Relaxed surfaces of ThLa2Mn2P2O4 (I4/mmm)

Miller indices refer to the conventional cell with roughly a = 4.0 Å, c = 23.5 Å. A slab's termination, or an adsorbate's site, needn't be the most stable one. Unless it was free, the lattice is the bulk crystal's, which may come from another functional.

A (116) slab (10 La, 10 Mn, 20 O, 10 P and 5 Th atoms), relaxed in r2SCAN with the first 21 atoms held:
55
Lattice="5.6722 0 0 0 14.5011 0 0 0 27.1211" pbc="T T F"
La 2.836 6.658 12.004
O 1.418 4.803 12.411
O 4.254 4.803 12.411
P 0 12.056 12.413
Th 2.836 2.853 12.749
Mn 1.418 10.103 12.749
Mn 4.254 10.103 12.749
O 1.418 0.902 13.087
O 4.254 0.902 13.087
P 0 8.15 13.085
La 2.836 13.548 13.494
La 0 4.994 14.301
O 1.418 3.139 14.708
O 4.254 3.139 14.708
P 2.836 10.392 14.71
Th 0 1.189 15.046
Mn 1.418 8.439 15.046
Mn 4.254 8.439 15.046
P 2.836 6.486 15.382
O 1.418 13.739 15.384
O 4.254 13.739 15.384
P 0 0.718 7.972
Mn 1.326 13.322 8.258
Mn 4.347 13.322 8.258
Th 2.836 5.878 8.387
P 0 11.28 8.537
O 1.507 4.263 8.552
O 4.166 4.263 8.552
La 2.836 2.201 8.9
O 1.427 6.566 9.971
O 4.245 6.566 9.97
La 0 8.542 10.107
P 2.837 13.637 10.098
Th 0 4.392 10.45
Mn 1.417 11.685 10.459
Mn 4.256 11.684 10.459
O 1.418 2.565 10.759
O 4.254 2.565 10.759
P 2.836 9.709 10.786
La 0 0.629 11.235
La 0.002 12.082 16.414
La 2.832 3.357 16.611
O 1.391 1.531 16.908
O 4.227 1.626 17
P 0.023 8.465 16.957
Mn 1.365 6.552 17.243
Mn 4.333 6.563 17.246
Th 2.891 14.171 17.368
O 1.998 12.004 17.643
P 0.014 4.75 17.733
O 5.121 13.798 18.041
La 2.837 10.093 18.139
O 4.675 10.889 18.149
La 0.131 1.242 18.87
O 2.179 0.548 19.281

A (112) slab (8 La, 8 Mn, 16 O, 8 P and 4 Th atoms), relaxed in r2SCAN:
44
Lattice="5.6722 0 0 0 12.0803 0 0 0 26.019" pbc="T T F"
O 0.91 1.266 7.771
P 0.081 7.896 7.965
O 3.531 11.709 7.983
La 2.961 9.465 8.385
La 2.706 1.879 8.766
Mn 1.42 6.214 8.915
Mn 4.434 6.202 8.914
Th 5.617 11.819 8.963
P 0.102 4.397 9.804
O 1.499 10.261 9.966
O 4.317 10.19 10.118
O 1.471 0.879 10.443
O 4.312 0.93 10.413
P 2.928 7.013 10.589
La 0.084 8.688 11.164
Mn 1.498 5.314 11.601
Mn 4.359 5.312 11.598
Th 2.884 11.353 11.664
La 0.063 1.927 12.047
P 2.925 3.705 12.692
O 1.498 9.718 12.793
O 4.3 9.7 12.82
O 1.464 0.383 13.199
O 4.334 0.365 13.226
P 0.089 6.378 13.327
La 2.899 8.156 13.972
Mn 1.523 4.771 14.421
Mn 4.334 4.768 14.418
Th 0.048 10.81 14.355
La 2.92 1.394 14.855
P 0.092 3.07 15.43
O 1.476 9.153 15.606
O 4.307 9.203 15.576
O 1.481 11.973 15.901
O 4.335 11.902 16.053
P 2.939 5.685 16.215
Mn 1.597 3.881 17.105
Mn 4.256 3.869 17.104
Th 2.781 10.344 17.056
La 5.542 8.204 17.252
La 0.125 0.617 17.634
O 0.695 10.454 18.036
P 2.918 2.186 18.054
O 3.746 8.816 18.248

A (116) slab (10 La, 10 Mn, 20 O, 10 P and 5 Th atoms), relaxed in r2SCAN with the first 17 atoms held:
55
Lattice="5.6722 0 0 0 14.5011 0 0 0 26.3167" pbc="T T F"
O 1.418 4.23 11.2
O 4.254 4.23 11.2
La 2.836 2.375 11.607
La 0 8.322 12.413
O 1.418 6.467 12.82
O 4.254 6.467 12.82
P 2.836 13.72 12.822
Th 0 4.517 13.158
Mn 1.418 11.767 13.158
Mn 4.254 11.767 13.158
O 1.418 2.566 13.496
O 4.254 2.566 13.496
P 2.836 9.814 13.494
La 0 0.711 13.903
La 2.836 6.658 14.71
O 1.418 4.803 15.117
O 4.254 4.803 15.117
La 0 11.446 8.053
P 2.836 2.438 8.341
O 1.336 9.773 8.259
O 4.337 9.773 8.259
Mn 1.484 0.613 8.651
Mn 4.188 0.613 8.651
Th 0 7.804 8.77
P 2.836 13.093 8.85
O 1.341 6 8.976
O 4.332 6 8.976
La 0 4.119 9.275
La 2.836 9.986 10.048
P 0 0.828 10.513
O 1.403 8.178 10.552
O 4.269 8.178 10.552
Th 2.836 6.13 10.8
Mn 1.434 13.399 10.845
Mn 4.238 13.399 10.845
P 0 11.468 11.176
P 0 12.067 15.14
Th 2.836 2.903 15.516
Mn 1.434 10.136 15.472
Mn 4.238 10.136 15.472
O 1.403 0.855 15.765
O 4.269 0.855 15.765
P 0 8.205 15.804
La 2.836 13.549 16.268
La 0 4.915 17.042
O 1.341 3.034 17.34
O 4.332 3.034 17.34
Th 0 1.23 17.546
P 2.836 10.441 17.467
Mn 1.484 8.421 17.666
Mn 4.188 8.421 17.666
P 2.836 6.595 17.975
O 1.336 13.762 18.057
O 4.337 13.761 18.057
La 0 12.089 18.264

A (1 1 10) slab (12 La, 12 Mn, 24 O, 12 P and 6 Th atoms, net moment 0.5 μB), relaxed in r2SCAN with the first 29 atoms held:
66
Lattice="5.6722 0 0 0 18.4114 0 0 0 26.5591" pbc="T T F"
La 0 1.434 11.438
O 1.418 3.332 11.506
O 4.254 3.332 11.506
P 0 12.535 11.504
Th 0 5.305 11.666
Mn 1.418 14.511 11.666
Mn 4.254 14.511 11.666
O 1.418 7.278 11.825
O 4.254 7.278 11.825
P 0 16.486 11.827
La 0 9.176 11.893
La 2.836 17.661 13.247
O 1.418 1.148 13.315
O 4.254 1.148 13.315
P 2.836 10.351 13.312
Th 2.836 3.121 13.474
Mn 1.418 12.326 13.474
Mn 4.254 12.326 13.474
O 1.418 5.094 13.634
O 4.254 5.094 13.634
P 2.836 14.301 13.636
La 2.836 6.992 13.702
P 0 8.167 15.121
La 0 15.477 15.055
O 1.418 17.375 15.124
O 4.254 17.375 15.124
Th 0 0.936 15.283
Mn 1.418 10.142 15.283
Mn 4.254 10.142 15.283
La 0.007 5.948 7.867
P 0.01 2.532 8.014
O 1.353 7.773 7.952
O 4.323 7.77 7.953
Mn 1.513 0.785 8.136
Th 5.67 9.638 8.24
Mn 4.641 0.405 8.28
O 1.324 11.617 8.258
O 4.332 11.611 8.253
La 5.659 13.318 8.506
O 1.442 5.511 9.625
O 4.246 5.513 9.627
La 2.85 3.588 9.68
P 2.804 14.707 9.656
Th 2.838 7.502 9.823
Mn 4.284 16.619 9.773
Mn 1.331 16.717 9.785
P 2.887 0.22 9.921
O 1.406 9.485 10.03
O 4.264 9.486 10.031
La 2.831 11.398 10.067
O 1.424 2.901 15.398
O 4.25 2.896 15.386
P 5.672 12.162 15.397
La 5.669 4.798 15.571
La 2.835 13.486 16.733
O 1.501 15.197 16.838
O 4.171 15.196 16.836
P 2.808 6.045 16.861
Th 2.837 17.255 16.934
Mn 4.168 7.934 16.988
Mn 1.494 7.956 16.983
O 1.499 0.636 17.138
O 4.191 0.635 17.147
P 2.837 9.94 17.196
La 2.853 2.548 17.326
P 0.064 3.496 18.496

A (1 1 10) slab (12 La, 12 Mn, 24 O, 12 P and 6 Th atoms, net moment 2.3 μB), relaxed in r2SCAN with the first 29 atoms held:
66
Lattice="5.6722 0 0 0 18.4114 0 0 0 26.5591" pbc="T T F"
La 0 1.434 11.438
O 1.418 3.332 11.506
O 4.254 3.332 11.506
P 0 12.535 11.504
Th 0 5.305 11.666
Mn 1.418 14.511 11.666
Mn 4.254 14.511 11.666
O 1.418 7.278 11.825
O 4.254 7.278 11.825
P 0 16.486 11.827
La 0 9.176 11.893
La 2.836 17.661 13.247
O 1.418 1.148 13.315
O 4.254 1.148 13.315
P 2.836 10.351 13.312
Th 2.836 3.121 13.474
Mn 1.418 12.326 13.474
Mn 4.254 12.326 13.474
O 1.418 5.094 13.634
O 4.254 5.094 13.634
P 2.836 14.301 13.636
La 2.836 6.992 13.702
P 0 8.167 15.121
La 0 15.477 15.055
O 1.418 17.375 15.124
O 4.254 17.375 15.124
Th 0 0.936 15.283
Mn 1.418 10.142 15.283
Mn 4.254 10.142 15.283
La 0.007 5.948 7.867
P 0.005 2.534 8.02
O 1.353 7.773 7.953
O 4.323 7.77 7.954
Mn 1.513 0.791 8.137
Th 5.67 9.639 8.241
Mn 4.636 0.401 8.274
O 1.324 11.617 8.258
O 4.332 11.611 8.253
La 5.659 13.32 8.506
O 1.442 5.511 9.626
O 4.247 5.513 9.629
La 2.851 3.588 9.678
P 2.804 14.707 9.657
Th 2.838 7.503 9.822
Mn 4.288 16.619 9.769
Mn 1.334 16.716 9.785
P 2.885 0.22 9.923
O 1.406 9.485 10.03
O 4.264 9.486 10.031
La 2.831 11.4 10.066
O 1.417 2.902 15.399
O 4.251 2.906 15.409
P 0 12.162 15.398
La 0.001 4.815 15.558
La 2.836 13.481 16.728
P 2.842 6.041 16.843
O 1.501 15.195 16.836
O 4.17 15.196 16.837
Th 2.835 17.247 16.931
Mn 1.512 7.939 16.977
Mn 4.177 7.953 16.987
O 1.481 0.632 17.144
O 4.17 0.636 17.138
P 2.835 9.947 17.2
La 2.817 2.536 17.321
P 5.605 3.573 18.532

A (107) slab (16 La, 16 Mn, 32 O, 16 P and 8 Th atoms, net moment 0.2 μB), relaxed in r2SCAN with the first 34 atoms held:
88
Lattice="4.0109 0 0 0 36.6037 0 0 0 25.9337" pbc="T T F"
O 0 14.416 11.225
O 2.005 32.718 11.225
Th 0 11.992 11.453
Th 2.005 30.294 11.453
O 0 9.568 11.68
O 2.005 27.869 11.68
Mn 2.005 2.072 12.096
Mn 0 20.374 12.096
La 2.005 15.227 12.194
La 0 33.529 12.194
P 0 17.947 12.321
P 2.005 36.249 12.321
O 2.005 12.878 12.512
O 0 31.18 12.512
O 2.005 8.029 12.967
O 0 26.331 12.967
P 0 2.96 13.158
P 2.005 21.262 13.158
La 2.005 5.681 13.285
La 0 23.982 13.285
Mn 0 0.534 13.383
Mn 2.005 18.836 13.383
O 0 11.34 13.799
O 2.005 29.642 13.799
Th 0 8.915 14.026
Th 2.005 27.217 14.026
O 0 6.491 14.254
O 2.005 24.793 14.254
Mn 0 17.297 14.67
Mn 2.005 35.599 14.67
La 2.005 12.15 14.768
La 0 30.452 14.768
P 0 14.871 14.894
P 2.005 33.173 14.894
O 2.005 14.197 7.909
P 0 9.228 8.045
P 2.005 27.645 8.116
La 0 29.83 8.15
La 2.005 11.833 8.186
Mn 2.005 25.389 8.33
Mn 0 7.016 8.365
O 0 17.382 8.651
O 2.005 35.712 8.764
Th 0 15.042 8.921
O 2.005 31.125 8.874
Th 2.005 33.438 9.01
O 0 12.628 9.094
Mn 2.005 5.018 9.448
La 2.005 18.217 9.547
Mn 0 23.269 9.459
La 0 0.039 9.632
P 2.005 2.588 9.723
P 0 20.919 9.713
O 0 34.122 9.854
O 2.005 15.954 9.993
O 2.005 11.152 10.4
P 2.005 24.258 10.382
O 0 29.512 10.375
P 0 5.917 10.482
La 2.005 8.793 10.671
La 0 27.044 10.707
Mn 0 3.505 10.755
Mn 2.005 21.792 10.764
O 0 28.103 15.038
O 2.005 9.753 15.081
O 2.005 4.918 15.475
O 0 23.288 15.482
P 2.005 18.114 15.667
P 0 36.512 15.702
Mn 2.005 15.803 15.861
Mn 0 34.105 15.923
La 2.005 2.673 15.969
O 2.005 26.662 16.34
O 0 8.267 16.389
La 0 20.937 16.471
Th 0 5.864 16.557
Th 2.005 24.184 16.557
O 0 3.499 16.838
O 2.005 22.013 17.031
Mn 0 13.855 17.075
Mn 2.005 32.22 17.088
La 2.005 9.084 17.282
La 0 27.386 17.285
P 0 11.661 17.434
P 2.005 30.039 17.43
O 2.005 6.687 17.547
O 0 25.118 17.566
O 0 19.734 18.12

A (116) slab (20 La, 20 Mn, 40 O, 20 P and 10 Th atoms), relaxed in r2SCAN with the first 44 atoms held:
110
Lattice="11.3445 0 0 0 14.5011 0 0 0 27.5302" pbc="T T F"
La 2.836 2.375 11.607
La 8.508 2.375 11.607
La 0 8.322 12.413
La 5.672 8.322 12.413
O 1.418 6.467 12.82
O 4.254 6.467 12.82
O 7.09 6.467 12.82
O 9.926 6.467 12.82
P 2.836 13.72 12.822
P 8.508 13.72 12.822
Th 0 4.517 13.158
Th 5.672 4.517 13.158
Mn 1.418 11.767 13.158
Mn 4.254 11.767 13.158
Mn 7.09 11.767 13.158
Mn 9.926 11.767 13.158
O 1.418 2.566 13.496
O 4.254 2.566 13.496
O 7.09 2.566 13.496
O 9.926 2.566 13.496
P 2.836 9.814 13.494
P 8.508 9.814 13.494
La 0 0.711 13.903
La 5.672 0.711 13.903
La 2.836 6.658 14.71
La 8.508 6.658 14.71
O 1.418 4.803 15.117
O 4.254 4.803 15.117
O 7.09 4.803 15.117
O 9.926 4.803 15.117
P 0 12.056 15.119
P 5.672 12.056 15.119
Th 2.836 2.853 15.455
Th 8.508 2.853 15.455
Mn 1.418 10.103 15.455
Mn 4.254 10.103 15.455
Mn 7.09 10.103 15.455
Mn 9.926 10.103 15.455
O 1.418 0.902 15.793
O 4.254 0.902 15.793
O 7.09 0.902 15.793
O 9.926 0.902 15.793
P 0 8.15 15.791
P 5.672 8.15 15.791
La 0 11.525 8.14
P 2.821 2.441 8.346
P 8.523 2.442 8.346
O 1.408 9.805 8.35
O 9.937 9.806 8.349
Mn 4.122 0.55 8.642
Mn 7.221 0.551 8.641
Mn 1.436 0.63 8.675
Mn 9.907 0.632 8.675
Th 5.672 7.516 8.746
Th 0 7.856 8.803
O 4.349 5.911 8.931
O 6.995 5.911 8.931
P 2.716 13.075 8.89
P 8.628 13.076 8.89
O 1.347 6.053 8.981
O 9.997 6.053 8.981
La 0 4.118 9.242
La 5.672 3.909 9.306
La 2.766 10.087 10.242
La 8.579 10.086 10.241
O 4.275 8.211 10.345
O 7.07 8.211 10.345
P 5.672 0.778 10.457
P -0.001 0.888 10.566
O 1.419 8.204 10.582
O 9.925 8.204 10.582
Th 2.793 6.112 10.828
Th 8.551 6.112 10.827
Mn 4.233 13.333 10.819
Mn 7.111 13.333 10.818
Mn 1.412 13.441 10.889
Mn 9.933 13.441 10.888
O 4.257 4.231 11.161
O 7.087 4.232 11.161
O 1.414 4.255 11.153
O 9.93 4.255 11.153
P 5.673 11.395 11.176
P -0.001 11.461 11.184
La 8.509 13.554 16.227
La 2.837 13.637 16.34
La 0.051 4.913 17.04
La 5.621 4.913 17.041
O 1.307 3.087 17.312
O 4.366 3.087 17.312
O 7.14 3.152 17.358
O 9.877 3.152 17.358
P 8.508 10.336 17.417
P 2.836 10.409 17.417
Mn 1.484 8.407 17.648
Mn 4.186 8.407 17.647
Mn 7.163 8.33 17.669
Mn 9.856 8.329 17.67
Th 5.722 1.253 17.76
Th 11.295 1.252 17.758
P 2.836 6.596 17.962
O 7.022 13.604 17.959
O 9.995 13.603 17.957
P 8.508 6.504 18.137
O 1.332 13.735 18.125
O 4.34 13.737 18.123
La 0.015 12.081 18.348
La 5.658 12.083 18.346
La 8.509 3.032 19.374
O 6.752 1.745 19.613
O 10.265 1.745 19.613
